Relaxed structures from a DFT study of the hcp Ru(0001) / 2 atomic planes of rock-salt TiN(001) / hcp Ru(0001) junction

They can include metastable forms and reference structures, such as a clean host or a free molecule. Learned potentials proposed many of the starting structures, and made any amorphous part.

The stack (N22Ru160Ti22), relaxed in r2SCAN under constraints:
204
Lattice="9.6549 0 0 2.9465 10.3986 0 0 0 37" pbc="T T F"
Ru 4.085 0.215 6.5
Ru 6.683 0.865 6.5
Ru 9.281 1.515 6.5
Ru 2.224 2.165 6.5
Ru 4.822 2.815 6.5
Ru 7.42 3.464 6.5
Ru 10.018 4.114 6.5
Ru 2.961 4.764 6.5
Ru 5.558 5.414 6.5
Ru 8.156 6.064 6.5
Ru 10.754 6.714 6.5
Ru 3.697 7.364 6.5
Ru 6.295 8.014 6.5
Ru 8.893 8.664 6.5
Ru 11.491 9.314 6.5
Ru 4.434 9.964 6.5
Ru 9.654 0.002 8.636
Ru 2.597 0.652 8.636
Ru 5.195 1.302 8.636
Ru 7.793 1.952 8.636
Ru 10.391 2.601 8.636
Ru 3.334 3.251 8.636
Ru 5.931 3.901 8.636
Ru 8.529 4.551 8.636
Ru 11.127 5.201 8.636
Ru 4.07 5.851 8.636
Ru 6.668 6.501 8.636
Ru 9.266 7.151 8.636
Ru 11.864 7.801 8.636
Ru 4.807 8.451 8.636
Ru 7.405 9.101 8.636
Ru 10.002 9.75 8.636
Ru 8.155 6.042 10.742
Ru 10.76 6.696 10.732
Ru 3.705 7.353 10.737
Ru 6.304 8.019 10.745
Ru 4.088 0.236 10.783
Ru 6.681 0.874 10.791
Ru 9.275 1.516 10.782
Ru 2.223 2.161 10.78
Ru 4.822 2.807 10.786
Ru 7.408 3.454 10.791
Ru 10.002 4.102 10.779
Ru 2.956 4.748 10.766
Ru 5.556 5.393 10.759
Ru 8.894 8.684 10.753
Ru 11.485 9.342 10.763
Ru 4.431 9.991 10.771
Ru 6.674 6.477 12.822
Ru 9.274 7.145 12.787
Ru 11.865 7.821 12.784
Ru 4.809 8.481 12.813
Ru 10.382 2.605 12.944
Ru 1.469 5.156 12.882
Ru 4.077 5.807 12.857
Ru 7.41 9.125 12.89
Ru 2.952 10.396 12.949
Ru 2.616 0.648 12.962
Ru 5.221 1.297 13.008
Ru 7.799 1.947 12.996
Ru 3.31 3.252 12.952
Ru 5.904 3.892 12.99
Ru 8.506 4.524 12.955
Ru 10.003 9.754 12.952
Ru 10.762 6.728 14.794
Ru 3.689 7.364 14.774
Ru 6.285 7.99 14.83
Ru 8.153 6.116 14.902
Ru 9.318 1.551 15.027
Ru 2.198 2.209 15.013
Ru 8.887 8.566 14.966
Ru 4.737 2.851 15.082
Ru 5.541 5.517 15.083
Ru 11.5 9.188 15.12
Ru 4.188 0.188 15.195
Ru 6.801 0.858 15.165
Ru 7.325 3.494 15.182
Ru 9.957 4.134 15.215
Ru 2.929 4.829 15.197
Ru 4.484 9.905 15.18
Ti 10.465 6.414 17.183
Ti 3.801 7.453 17.182
Ti 6.745 8.43 17.207
Ti 4.714 4.526 17.346
N 2.809 5.48 17.301
Ti 7.569 5.473 17.266
N 5.694 6.421 17.266
N 8.6 7.437 17.292
N 11.503 8.434 17.273
N 4.733 9.364 17.309
Ti 9.634 9.361 17.28
Ti 12.492 10.321 17.314
Ti 2.745 0.842 17.368
N 7.552 0.823 17.405
Ti 5.662 1.754 17.392
Ti 8.617 2.667 17.389
Ti 1.862 3.582 17.393
N 6.721 3.606 17.404
N 9.604 4.537 17.357
N 7.6 10.298 17.357
N 0.851 1.754 17.525
N 3.803 2.687 17.484
N 3.762 7.425 19.237
N 10.471 6.493 19.332
N 6.72 8.354 19.306
N 4.704 4.634 19.436
Ti 2.787 5.6 19.39
N 7.573 5.569 19.385
Ti 5.668 6.516 19.374
Ti 8.599 7.426 19.371
Ti 11.542 8.348 19.384
Ti 4.771 9.255 19.431
N 9.639 9.278 19.385
N 12.518 10.208 19.433
N 2.792 0.743 19.481
Ti 7.545 0.742 19.519
N 5.686 1.692 19.489
N 8.594 2.715 19.485
N 1.839 3.701 19.491
Ti 6.739 3.695 19.543
Ti 9.6 4.636 19.46
Ti 7.614 10.201 19.46
Ti 0.81 1.684 19.579
Ti 3.794 2.735 19.595
Ru 2.908 0.1 21.614
Ru 1.837 4.46 21.61
Ru 4.453 5.173 21.551
Ru 7.086 5.827 21.563
Ru 9.707 6.476 21.626
Ru 10.222 9.126 21.573
Ru 3.21 9.789 21.572
Ru 5.54 0.786 21.704
Ru 2.601 7.111 21.739
Ru 7.663 8.435 21.67
Ru 8.881 3.829 21.785
Ru 5.135 7.758 21.752
Ru 8.142 1.369 21.87
Ru 6.265 3.234 21.927
Ru 1.086 1.965 21.977
Ru 3.664 2.591 21.991
Ru 9.212 8.024 23.744
Ru 7.019 0.206 23.832
Ru 8.524 5.435 23.783
Ru 11.117 6.073 23.798
Ru 4.053 6.714 23.827
Ru 6.634 7.37 23.798
Ru 11.804 8.674 23.786
Ru 4.759 9.32 23.813
Ru 7.37 9.971 23.808
Ru 9.612 0.839 23.919
Ru 10.351 3.506 23.926
Ru 3.296 4.163 23.901
Ru 5.91 4.808 23.851
Ru 2.561 1.488 23.972
Ru 5.156 2.162 23.983
Ru 7.749 2.833 23.963
Ru 5.536 0.631 26.006
Ru 8.124 1.293 26.017
Ru 1.064 1.959 26.025
Ru 3.664 2.621 26.032
Ru 6.267 3.277 26.03
Ru 8.869 3.928 26.014
Ru 1.813 4.574 26.004
Ru 4.419 5.219 25.995
Ru 7.023 5.868 25.979
Ru 9.609 6.515 25.977
Ru 2.546 7.162 25.985
Ru 5.149 7.807 25.986
Ru 7.748 8.451 25.977
Ru 10.339 9.091 25.978
Ru 3.283 9.731 25.989
Ru 5.888 10.376 25.999
Ru 7.021 0.22 28.13
Ru 9.619 0.87 28.13
Ru 2.562 1.519 28.13
Ru 5.16 2.169 28.13
Ru 7.758 2.819 28.13
Ru 10.356 3.469 28.13
Ru 3.299 4.119 28.13
Ru 5.896 4.769 28.13
Ru 8.494 5.419 28.13
Ru 11.092 6.069 28.13
Ru 4.035 6.719 28.13
Ru 6.633 7.369 28.13
Ru 9.231 8.019 28.13
Ru 11.829 8.668 28.13
Ru 4.772 9.318 28.13
Ru 7.37 9.968 28.13
Ru 2.935 0.007 30.266
Ru 5.533 0.656 30.266
Ru 8.131 1.306 30.266
Ru 1.074 1.956 30.266
Ru 3.671 2.606 30.266
Ru 6.269 3.256 30.266
Ru 8.867 3.906 30.266
Ru 1.81 4.556 30.266
Ru 4.408 5.206 30.266
Ru 7.006 5.856 30.266
Ru 9.604 6.506 30.266
Ru 2.547 7.156 30.266
Ru 5.145 7.805 30.266
Ru 7.743 8.455 30.266
Ru 10.34 9.105 30.266
Ru 3.283 9.755 30.266

The stack (N22Ru160Ti22), relaxed in r2SCAN under constraints:
204
Lattice="9.6549 0 0 2.9465 10.3986 0 0 0 37" pbc="T T F"
Ru 4.085 0.215 6.5
Ru 6.683 0.865 6.5
Ru 9.281 1.515 6.5
Ru 2.224 2.165 6.5
Ru 4.822 2.815 6.5
Ru 7.42 3.464 6.5
Ru 10.018 4.114 6.5
Ru 2.961 4.764 6.5
Ru 5.558 5.414 6.5
Ru 8.156 6.064 6.5
Ru 10.754 6.714 6.5
Ru 3.697 7.364 6.5
Ru 6.295 8.014 6.5
Ru 8.893 8.664 6.5
Ru 11.491 9.314 6.5
Ru 4.434 9.964 6.5
Ru 9.654 0.002 8.636
Ru 2.597 0.652 8.636
Ru 5.195 1.302 8.636
Ru 7.793 1.952 8.636
Ru 10.391 2.601 8.636
Ru 3.334 3.251 8.636
Ru 5.931 3.901 8.636
Ru 8.529 4.551 8.636
Ru 11.127 5.201 8.636
Ru 4.07 5.851 8.636
Ru 6.668 6.501 8.636
Ru 9.266 7.151 8.636
Ru 11.864 7.801 8.636
Ru 4.807 8.451 8.636
Ru 7.405 9.101 8.636
Ru 10.002 9.75 8.636
Ru 6.295 7.991 10.741
Ru 8.899 8.645 10.733
Ru 11.499 9.302 10.739
Ru 4.442 9.97 10.745
Ru 4.086 0.235 10.754
Ru 6.677 0.893 10.762
Ru 9.279 1.54 10.772
Ru 2.227 2.185 10.782
Ru 4.818 2.823 10.79
Ru 7.415 3.466 10.78
Ru 10.017 4.112 10.782
Ru 2.959 4.759 10.789
Ru 5.544 5.405 10.792
Ru 8.142 6.053 10.778
Ru 10.751 6.698 10.768
Ru 3.695 7.341 10.759
Ru 9.653 0.03 12.819
Ru 4.813 8.427 12.82
Ru 7.412 9.096 12.786
Ru 10.001 9.774 12.784
Ru 2.602 0.674 12.894
Ru 5.196 1.304 12.946
Ru 7.801 1.948 12.942
Ru 8.516 4.556 12.94
Ru 6.647 6.474 12.947
Ru 9.267 7.107 12.885
Ru 2.217 7.757 12.861
Ru 0.758 2.597 12.963
Ru 3.359 3.251 13.016
Ru 5.934 3.899 12.982
Ru 11.106 5.2 12.968
Ru 4.042 5.841 13
Ru 8.903 8.68 14.795
Ru 11.474 9.314 14.784
Ru 4.423 9.936 14.834
Ru 6.294 8.061 14.888
Ru 4.078 0.107 14.973
Ru 7.443 3.507 15.012
Ru 9.977 4.156 15.016
Ru 6.701 0.747 15.124
Ru 4.932 2.816 15.144
Ru 2.864 4.794 15.123
Ru 3.685 7.467 15.069
Ru 9.341 1.463 15.174
Ru 2.341 2.131 15.178
Ru 5.469 5.444 15.193
Ru 8.106 6.088 15.209
Ru 10.729 6.793 15.199
Ti 8.677 8.39 17.191
Ti 11.678 9.431 17.181
Ti 4.941 10.396 17.21
N 6.765 0.017 17.271
Ti 4.881 0.946 17.27
N 9.643 0.941 17.304
N 2.868 1.871 17.347
Ti 7.757 1.909 17.298
Ti 0.969 2.813 17.339
Ti 5.792 7.447 17.266
N 10.676 7.456 17.318
N 3.898 8.404 17.277
N 6.81 9.424 17.284
N 5.769 2.8 17.395
Ti 3.885 3.729 17.407
Ti 6.831 4.648 17.39
N 4.934 5.584 17.409
Ti 9.722 5.563 17.386
Ti 2.935 6.505 17.369
N 7.812 6.516 17.372
N 8.733 3.739 17.512
N 2.029 4.664 17.46
N 11.583 9.409 19.31
N 4.877 10.333 19.251
N 4.896 0.873 19.362
Ti 9.698 0.863 19.421
N 7.799 1.803 19.414
N 5.804 7.556 19.396
Ti 10.681 7.567 19.401
Ti 3.894 8.51 19.379
N 8.681 8.489 19.357
Ti 6.782 9.427 19.375
Ti 9.725 10.343 19.356
Ti 2.913 1.764 19.465
N 1.026 2.733 19.458
Ti 5.786 2.726 19.489
N 3.904 3.656 19.492
N 6.802 4.642 19.482
N 9.716 5.664 19.487
N 2.941 6.617 19.451
Ti 7.825 6.626 19.504
Ti 8.673 3.675 19.552
Ti 1.932 4.635 19.582
Ti 4.935 5.68 19.575
Ru 5.761 0.872 21.631
Ru 8.343 1.562 21.586
Ru 1.342 2.227 21.589
Ru 3.984 2.941 21.634
Ru 2.904 7.293 21.569
Ru 5.525 8.002 21.555
Ru 8.163 8.647 21.569
Ru 10.771 9.299 21.633
Ru 9.948 6.627 21.709
Ru 3.661 9.935 21.745
Ru 3.248 0.186 21.755
Ru 6.609 3.591 21.778
Ru 9.21 4.161 21.924
Ru 7.338 6.035 21.885
Ru 2.16 4.778 21.979
Ru 4.73 5.411 21.972
Ru 7.329 0.442 23.746
Ru 9.928 1.096 23.799
Ru 2.885 1.745 23.822
Ru 5.491 2.39 23.817
Ru 6.985 7.62 23.822
Ru 9.592 8.252 23.765
Ru 2.527 8.892 23.793
Ru 5.118 9.536 23.824
Ru 7.701 10.192 23.787
Ru 8.085 3.02 23.864
Ru 10.688 3.663 23.941
Ru 8.82 5.663 23.948
Ru 11.417 6.334 23.905
Ru 4.366 6.984 23.881
Ru 3.632 4.316 23.979
Ru 6.222 4.994 23.978
Ru 3.271 0.227 25.985
Ru 5.869 0.87 25.974
Ru 8.46 1.509 25.982
Ru 1.407 2.153 25.991
Ru 4.01 2.8 26.001
Ru 6.602 3.457 26.009
Ru 9.192 4.12 26.018
Ru 2.135 4.788 26.024
Ru 4.734 5.446 26.031
Ru 7.338 6.1 26.023
Ru 9.939 6.75 26.006
Ru 2.882 7.394 25.996
Ru 5.49 8.039 25.987
Ru 8.09 8.686 25.972
Ru 10.675 9.333 25.974
Ru 3.616 9.98 25.981
Ru 7.353 0.441 28.128
Ru 9.951 1.091 28.128
Ru 2.894 1.741 28.128
Ru 5.492 2.391 28.128
Ru 8.09 3.041 28.128
Ru 10.688 3.691 28.128
Ru 3.631 4.341 28.128
Ru 6.229 4.991 28.128
Ru 8.826 5.641 28.128
Ru 11.424 6.291 28.128
Ru 4.367 6.94 28.128
Ru 6.965 7.59 28.128
Ru 9.563 8.24 28.128
Ru 12.161 8.89 28.128
Ru 5.104 9.54 28.128
Ru 7.702 10.19 28.128
Ru 3.267 0.228 30.264
Ru 5.865 0.878 30.264
Ru 8.463 1.528 30.264
Ru 1.406 2.178 30.264
Ru 4.004 2.828 30.264
Ru 6.601 3.478 30.264
Ru 9.199 4.128 30.264
Ru 2.142 4.778 30.264
Ru 4.74 5.428 30.264
Ru 7.338 6.077 30.264
Ru 9.936 6.727 30.264
Ru 2.879 7.377 30.264
Ru 5.477 8.027 30.264
Ru 8.075 8.677 30.264
Ru 10.673 9.327 30.264
Ru 3.616 9.977 30.264

The stack (N22Ru159Ti22), relaxed in r2SCAN under constraints:
203
Lattice="9.6549 0 0 2.9465 10.3986 0 0 0 37" pbc="T T F"
Ru 4.085 0.215 6.5
Ru 6.683 0.865 6.5
Ru 9.281 1.515 6.5
Ru 2.224 2.165 6.5
Ru 4.822 2.815 6.5
Ru 7.42 3.464 6.5
Ru 10.018 4.114 6.5
Ru 2.961 4.764 6.5
Ru 5.558 5.414 6.5
Ru 8.156 6.064 6.5
Ru 10.754 6.714 6.5
Ru 3.697 7.364 6.5
Ru 6.295 8.014 6.5
Ru 8.893 8.664 6.5
Ru 11.491 9.314 6.5
Ru 4.434 9.964 6.5
Ru 9.654 0.002 8.636
Ru 2.597 0.652 8.636
Ru 5.195 1.302 8.636
Ru 7.793 1.952 8.636
Ru 10.391 2.601 8.636
Ru 3.334 3.251 8.636
Ru 5.931 3.901 8.636
Ru 8.529 4.551 8.636
Ru 11.127 5.201 8.636
Ru 4.07 5.851 8.636
Ru 6.668 6.501 8.636
Ru 9.266 7.151 8.636
Ru 11.864 7.801 8.636
Ru 4.807 8.451 8.636
Ru 7.405 9.101 8.636
Ru 10.002 9.75 8.636
Ru 2.96 4.743 10.743
Ru 5.569 5.403 10.736
Ru 8.165 6.053 10.747
Ru 3.698 7.379 10.746
Ru 4.078 0.215 10.785
Ru 6.677 0.864 10.774
Ru 9.281 1.511 10.781
Ru 2.213 2.16 10.781
Ru 4.808 2.806 10.78
Ru 7.421 3.461 10.774
Ru 10.003 4.1 10.771
Ru 10.753 6.718 10.751
Ru 6.296 8.028 10.76
Ru 8.892 8.676 10.767
Ru 11.491 9.335 10.776
Ru 4.44 9.974 10.78
Ru 1.479 5.17 12.829
Ru 4.079 5.851 12.784
Ru 6.727 6.508 12.811
Ru 9.209 7.148 12.838
Ru 5.188 1.31 12.934
Ru 7.771 1.951 12.931
Ru 5.927 3.873 12.899
Ru 8.514 4.592 12.895
Ru 11.863 7.837 12.851
Ru 4.802 8.452 12.931
Ru 10.016 9.754 12.94
Ru 2.606 0.658 13
Ru 10.362 2.594 12.965
Ru 3.303 3.234 12.953
Ru 7.41 9.089 12.957
Ru 2.981 10.396 12.966
Ru 5.592 5.456 14.797
Ru 10.717 6.701 14.782
Ru 2.99 4.843 14.93
Ru 3.638 7.291 14.901
Ru 4.15 0.247 15.044
Ru 6.671 0.922 14.995
Ru 9.204 1.569 15.022
Ru 6.323 7.879 15.043
Ru 7.361 3.518 15.128
Ru 9.993 4.237 15.068
Ru 8.926 8.577 15.105
Ru 2.088 2.22 15.164
Ru 4.734 2.857 15.19
Ru 11.585 9.296 15.16
Ru 4.583 9.922 15.166
Ti 8.162 6.025 16.904
N 10.066 5.038 17.135
N 6.233 7.032 17.13
Ti 11.136 7.052 17.142
Ti 2.303 4.088 17.237
N 7.197 4.101 17.196
Ti 5.168 5.027 17.154
N 3.317 6.026 17.217
Ti 4.364 7.976 17.208
N 9.115 7.979 17.178
Ti 7.228 8.922 17.237
Ti 0.372 0.372 17.344
Ti 6.236 2.214 17.335
Ti 9.1 3.138 17.273
N 4.327 3.152 17.319
N 11.985 8.922 17.293
N 5.218 9.838 17.338
Ti 10.074 9.864 17.295
N 5.2 0.366 17.409
Ti 3.319 1.29 17.358
N 8.16 1.311 17.43
N 1.435 2.229 17.355
N 8.154 6.044 18.928
Ti 10.006 5.149 19.245
N 11.081 6.968 19.22
N 2.279 4.193 19.327
Ti 7.192 4.251 19.293
N 5.202 5.116 19.262
Ti 3.315 6.047 19.315
Ti 6.302 6.944 19.268
Ti 9.132 7.84 19.294
N 4.374 7.882 19.308
N 7.243 8.811 19.342
N 0.401 0.297 19.436
N 3.312 1.325 19.438
N 6.22 2.327 19.426
Ti 4.341 3.251 19.407
N 9.08 3.259 19.358
Ti 11.975 8.819 19.389
Ti 5.211 9.74 19.445
N 10.102 9.754 19.398
Ti 5.193 0.268 19.504
Ti 8.149 1.365 19.518
Ti 1.448 2.323 19.49
Ru 6.211 3.099 21.537
Ru 8.817 3.843 21.451
Ru 1.8 4.475 21.484
Ru 4.424 5.114 21.549
Ru 4.947 7.755 21.497
Ru 7.592 8.395 21.463
Ru 10.222 9.136 21.528
Ru 2.383 7.075 21.601
Ru 3.207 9.833 21.602
Ru 3.597 2.472 21.715
Ru 6.949 5.749 21.686
Ru 9.512 6.406 21.678
Ru 2.864 0.018 21.776
Ru 5.452 0.607 21.894
Ru 8.037 1.236 21.914
Ru 0.977 1.886 21.86
Ru 3.235 4.079 23.704
Ru 5.828 4.706 23.745
Ru 8.424 5.357 23.739
Ru 11.009 6.009 23.733
Ru 3.93 6.668 23.668
Ru 6.519 7.319 23.705
Ru 9.131 7.962 23.726
Ru 11.742 8.615 23.729
Ru 4.683 9.248 23.74
Ru 7.668 2.805 23.826
Ru 10.278 3.453 23.78
Ru 7.272 9.88 23.836
Ru 6.931 0.126 23.886
Ru 9.526 0.801 23.904
Ru 2.465 1.472 23.89
Ru 5.068 2.146 23.85
Ru 5.436 0.599 25.945
Ru 3.585 2.568 25.936
Ru 6.185 3.214 25.928
Ru 8.788 3.862 25.916
Ru 1.738 4.51 25.903
Ru 4.323 5.157 25.897
Ru 6.916 5.806 25.907
Ru 9.519 6.45 25.906
Ru 2.463 7.095 25.898
Ru 5.054 7.736 25.9
Ru 7.655 8.372 25.907
Ru 10.258 9.02 25.92
Ru 3.2 9.671 25.925
Ru 5.786 10.331 25.938
Ru 8.034 1.261 25.952
Ru 0.982 1.918 25.951
Ru 6.932 0.162 28.051
Ru 9.53 0.812 28.051
Ru 2.473 1.462 28.051
Ru 5.071 2.112 28.051
Ru 7.669 2.762 28.051
Ru 10.267 3.412 28.051
Ru 3.21 4.062 28.051
Ru 5.808 4.712 28.051
Ru 8.405 5.362 28.051
Ru 11.003 6.011 28.051
Ru 3.946 6.661 28.051
Ru 6.544 7.311 28.051
Ru 9.142 7.961 28.051
Ru 11.74 8.611 28.051
Ru 4.683 9.261 28.051
Ru 7.281 9.911 28.051
Ru 5.444 0.599 30.188
Ru 8.042 1.249 30.188
Ru 0.985 1.899 30.188
Ru 3.583 2.549 30.188
Ru 6.181 3.199 30.188
Ru 8.778 3.849 30.188
Ru 1.721 4.499 30.188
Ru 4.319 5.148 30.188
Ru 6.917 5.798 30.188
Ru 9.515 6.448 30.188
Ru 2.458 7.098 30.188
Ru 5.056 7.748 30.188
Ru 7.654 8.398 30.188
Ru 10.252 9.048 30.188
Ru 3.195 9.698 30.188
Ru 5.793 10.348 30.188

The stack (N22Ru158Ti22), relaxed in r2SCAN under constraints:
202
Lattice="9.6549 0 0 2.9465 10.3986 0 0 0 37" pbc="T T F"
Ru 4.085 0.215 6.5
Ru 6.683 0.865 6.5
Ru 9.281 1.515 6.5
Ru 2.224 2.165 6.5
Ru 4.822 2.815 6.5
Ru 7.42 3.464 6.5
Ru 10.018 4.114 6.5
Ru 2.961 4.764 6.5
Ru 5.558 5.414 6.5
Ru 8.156 6.064 6.5
Ru 10.754 6.714 6.5
Ru 3.697 7.364 6.5
Ru 6.295 8.014 6.5
Ru 8.893 8.664 6.5
Ru 11.491 9.314 6.5
Ru 4.434 9.964 6.5
Ru 9.654 0.002 8.636
Ru 2.597 0.652 8.636
Ru 5.195 1.302 8.636
Ru 7.793 1.952 8.636
Ru 10.391 2.601 8.636
Ru 3.334 3.251 8.636
Ru 5.931 3.901 8.636
Ru 8.529 4.551 8.636
Ru 11.127 5.201 8.636
Ru 4.07 5.851 8.636
Ru 6.668 6.501 8.636
Ru 9.266 7.151 8.636
Ru 11.864 7.801 8.636
Ru 4.807 8.451 8.636
Ru 7.405 9.101 8.636
Ru 10.002 9.75 8.636
Ru 10.018 4.095 10.744
Ru 2.968 4.749 10.737
Ru 5.566 5.408 10.739
Ru 8.165 6.073 10.747
Ru 4.083 0.208 10.783
Ru 6.684 0.856 10.781
Ru 9.274 1.505 10.791
Ru 2.208 2.151 10.778
Ru 4.816 2.801 10.765
Ru 7.417 3.449 10.758
Ru 10.755 6.737 10.756
Ru 3.689 7.39 10.766
Ru 6.291 8.042 10.775
Ru 8.894 8.684 10.786
Ru 11.491 9.317 10.794
Ru 4.428 9.964 10.786
Ru 5.933 3.858 12.849
Ru 8.534 4.528 12.819
Ru 1.481 5.199 12.79
Ru 4.075 5.877 12.797
Ru 6.674 6.537 12.819
Ru 2.59 0.656 12.947
Ru 5.174 1.309 12.934
Ru 3.33 3.204 12.874
Ru 9.272 7.177 12.9
Ru 7.777 1.956 12.951
Ru 10.375 2.571 12.956
Ru 11.859 7.802 12.972
Ru 4.81 8.445 12.959
Ru 7.42 9.097 12.98
Ru 10.026 9.739 12.994
Ru 12.599 10.395 12.985
Ru 2.972 4.764 14.797
Ru 5.56 5.407 14.777
Ru 8.141 6.04 14.836
Ru 10.016 4.154 14.899
Ru 4.08 0.258 15.012
Ru 6.643 0.92 15.001
Ru 10.732 6.603 14.996
Ru 4.459 10 15.014
Ru 7.393 3.565 15.092
Ru 3.699 7.235 15.135
Ru 9.183 1.539 15.174
Ru 2.161 2.153 15.231
Ru 4.795 2.84 15.221
Ru 6.329 7.983 15.213
Ru 8.964 8.692 15.219
Ru 11.601 9.319 15.183
Ti 9.342 3.541 17.229
Ti 2.61 4.464 17.164
N 7.473 4.48 17.226
Ti 5.56 5.546 17.178
N 10.394 5.533 17.227
Ti 8.518 6.557 17.191
N 1.751 2.597 17.342
N 4.598 3.537 17.299
N 3.654 6.522 17.26
N 6.523 7.455 17.319
Ti 11.441 7.453 17.26
Ti 0.79 0.731 17.415
N 8.512 1.669 17.386
Ti 6.462 2.552 17.357
Ti 4.657 8.435 17.355
N 9.373 8.402 17.357
N 12.279 9.315 17.394
Ti 10.344 10.248 17.399
Ti 3.666 1.614 17.467
Ti 7.462 9.364 17.454
N 5.542 0.749 17.747
N 5.589 10.236 17.746
N 5.57 5.502 19.246
N 9.363 3.649 19.325
N 2.612 4.558 19.308
Ti 7.466 4.583 19.3
Ti 10.402 5.508 19.301
Ti 3.673 6.419 19.349
N 8.518 6.437 19.307
N 11.42 7.352 19.345
Ti 1.718 2.718 19.42
N 6.483 2.715 19.438
Ti 4.58 3.654 19.373
Ti 6.542 7.347 19.413
Ti 9.395 8.287 19.45
Ti 8.521 1.782 19.472
N 4.646 8.283 19.452
Ti 12.262 9.21 19.48
N 0.73 0.806 19.553
N 3.626 1.744 19.583
N 7.5 9.258 19.592
N 10.414 10.193 19.563
Ti 5.581 0.792 19.761
Ti 5.535 10.212 19.768
Ru 6.216 3.186 21.513
Ru 8.852 3.808 21.469
Ru 1.811 4.441 21.513
Ru 9.328 6.476 21.511
Ru 2.262 7.15 21.481
Ru 4.927 7.806 21.527
Ru 0.916 1.803 21.633
Ru 3.588 2.429 21.585
Ru 4.316 5.069 21.641
Ru 6.832 5.784 21.629
Ru 7.573 8.52 21.574
Ru 10.222 9.206 21.641
Ru 7.936 1.223 21.78
Ru 3.198 9.763 21.78
Ru 10.918 6.027 23.629
Ru 2.431 1.446 23.739
Ru 5.032 2.09 23.712
Ru 7.638 2.806 23.703
Ru 10.25 3.443 23.661
Ru 3.175 4.098 23.696
Ru 5.77 4.729 23.705
Ru 8.356 5.375 23.668
Ru 3.862 6.678 23.675
Ru 6.472 7.337 23.676
Ru 9.1 7.998 23.668
Ru 11.695 8.61 23.714
Ru 7.213 9.989 23.715
Ru 6.818 0.191 23.81
Ru 9.467 0.837 23.815
Ru 4.688 9.292 23.75
Ru 3.535 2.575 25.832
Ru 6.129 3.223 25.841
Ru 8.741 3.875 25.837
Ru 1.672 4.525 25.834
Ru 4.272 5.175 25.841
Ru 6.87 5.826 25.836
Ru 9.46 6.473 25.83
Ru 2.396 7.109 25.837
Ru 5.001 7.764 25.835
Ru 7.596 8.424 25.825
Ru 5.743 10.369 25.848
Ru 5.373 0.627 25.862
Ru 7.978 1.284 25.872
Ru 0.94 1.935 25.851
Ru 10.197 9.062 25.85
Ru 3.144 9.709 25.859
Ru 6.879 0.185 27.972
Ru 9.477 0.835 27.972
Ru 2.42 1.485 27.972
Ru 5.018 2.135 27.972
Ru 7.616 2.785 27.972
Ru 10.214 3.435 27.972
Ru 3.157 4.085 27.972
Ru 5.755 4.734 27.972
Ru 8.352 5.384 27.972
Ru 10.95 6.034 27.972
Ru 3.893 6.684 27.972
Ru 6.491 7.334 27.972
Ru 9.089 7.984 27.972
Ru 11.687 8.634 27.972
Ru 4.63 9.284 27.972
Ru 7.228 9.934 27.972
Ru 5.391 0.622 30.108
Ru 7.989 1.272 30.108
Ru 0.932 1.922 30.108
Ru 3.53 2.572 30.108
Ru 6.127 3.222 30.108
Ru 8.725 3.871 30.108
Ru 1.668 4.521 30.108
Ru 4.266 5.171 30.108
Ru 6.864 5.821 30.108
Ru 9.462 6.471 30.108
Ru 2.405 7.121 30.108
Ru 5.003 7.771 30.108
Ru 7.601 8.421 30.108
Ru 10.199 9.071 30.108
Ru 3.142 9.721 30.108
Ru 5.739 10.371 30.108
